Relaxed crystal structures

LiVCl2F4 (I4/mmm), relaxed in r2SCAN+rVV10:
{"group": "I4/mmm", "cell": {"a": 5.237, "c": 9.844}, "sites": [["Li", "2a", 0, 0, 0], ["V", "2b", 0, 0, 0.5], ["Cl", "4e", 0, 0, 0.2731], ["F", "8h", 0.2585, 0.2585, 0]]}

LiV2F7 (C2221), relaxed in r2SCAN+rVV10:
{"group": "C222_1", "cell": {"a": 4.729, "b": 20.238, "c": 4.569}, "sites": [["Li", "4b", 0, 0.2175, 0.25], ["V", "4b", 0, 0.0676, 0.25], ["V", "4b", 0, 0.3594, 0.25], ["F", "4a", 0.8378, 0, 0], ["F", "8c", 0.1728, 0.1391, 0.4746], ["F", "8c", 0.1732, 0.2922, 0.4653], ["F", "8c", 0.1821, 0.427, 0.4873]]}

LiV2F7 (C2/c), relaxed in r2SCAN+rVV10:
{"group": "C2/c", "cell": {"a": 17.571, "b": 4.88, "c": 5.282, "beta": 101.3}, "sites": [["Li", "4d", 0.25, 0.25, 0.5], ["V", "8f", 0.1041, 0.7558, 0.2728], ["F", "4e", 0, 0.6159, 0.25], ["F", "8f", 0.0724, 0.0853, 0.4394], ["F", "8f", 0.1371, 0.5749, 0.5998], ["F", "8f", 0.2036, -0.0984, 0.277]]}

LiVMoF6 (P42nm), relaxed in r2SCAN+rVV10:
{"group": "P4_2nm", "cell": {"a": 4.843, "c": 8.71}, "sites": [["Li", "2a", 0, 0, 0], ["V", "2a", 0, 0, 0.3436], ["Mo", "2a", 0, 0, 0.6544], ["F", "4c", 0.2756, 0.2756, -0.0049], ["F", "4c", 0.2978, 0.2978, 0.33], ["F", "4c", 0.3018, 0.3018, 0.6672]]}

LiV2F7 (C2221), relaxed in r2SCAN+rVV10:
{"group": "C222_1", "cell": {"a": 4.907, "b": 19.364, "c": 4.561}, "sites": [["Li", "4b", 0, 0.7688, 0.25], ["V", "4b", 0, 0.0712, 0.25], ["V", "4b", 0, 0.3609, 0.25], ["F", "4a", 0.845, 0, 0], ["F", "8c", 0.1666, 0.1409, 0.501], ["F", "8c", 0.1679, 0.2908, 0.4699], ["F", "8c", 0.179, 0.4272, 0.5019]]}

LiV2F7 (Immm), relaxed in r2SCAN+rVV10:
{"group": "Immm", "cell": {"a": 3.384, "b": 4.948, "c": 24.347}, "sites": [["V", "4i", 0, 0, 0.5653], ["Li", "4i", 0, 0, 0.1271], ["V", "4i", 0, 0, 0.7098], ["F", "4h", 0, 0.2288, 0.5], ["F", "8l", 0, 0.2693, 0.0732], ["F", "8l", 0, 0.2364, 0.6466], ["F", "8l", 0, 0.2607, 0.2177]]}

LiV2F7 (P-1), relaxed in r2SCAN+rVV10:
{"group": "P-1", "cell": {"a": 5.791, "b": 5.146, "c": 7.728, "alpha": 88.41, "beta": 99.87, "gamma": 111.99}, "sites": [["V", "2i", 0.3884, 0.8107, 0.1484], ["V", "2i", 0.8615, 0.5077, 0.2966], ["Li", "2i", 0.2429, 0.177, 0.3945], ["F", "2i", 0.1611, 0.4465, 0.2344], ["F", "2i", 0.0925, 0.868, 0.2227], ["F", "2i", 0.5403, 0.1614, 0.3089], ["F", "2i", 0.6213, 0.6884, 0.3383], ["F", "2i", 0.9599, 0.2595, 0.4777], ["F", "2i", 0.6964, 0.9706, 0.0488], ["F", "2i", 0.7161, 0.4595, 0.0535]]}

LiV2F7 (P-1), relaxed in r2SCAN:
{"group": "P-1", "cell": {"a": 5.811, "b": 5.2, "c": 7.78, "alpha": 88.9, "beta": 99.87, "gamma": 111.94}, "sites": [["V", "2i", 0.3902, 0.8127, 0.1477], ["V", "2i", 0.8642, 0.5096, 0.2968], ["Li", "2i", 0.2458, 0.1862, 0.3886], ["F", "2i", 0.1635, 0.4517, 0.2326], ["F", "2i", 0.0967, 0.8685, 0.2274], ["F", "2i", 0.5448, 0.1639, 0.3076], ["F", "2i", 0.6227, 0.6891, 0.3341], ["F", "2i", 0.9674, 0.2654, 0.4748], ["F", "2i", 0.6949, 0.9684, 0.0458], ["F", "2i", 0.7197, 0.457, 0.0544]]}
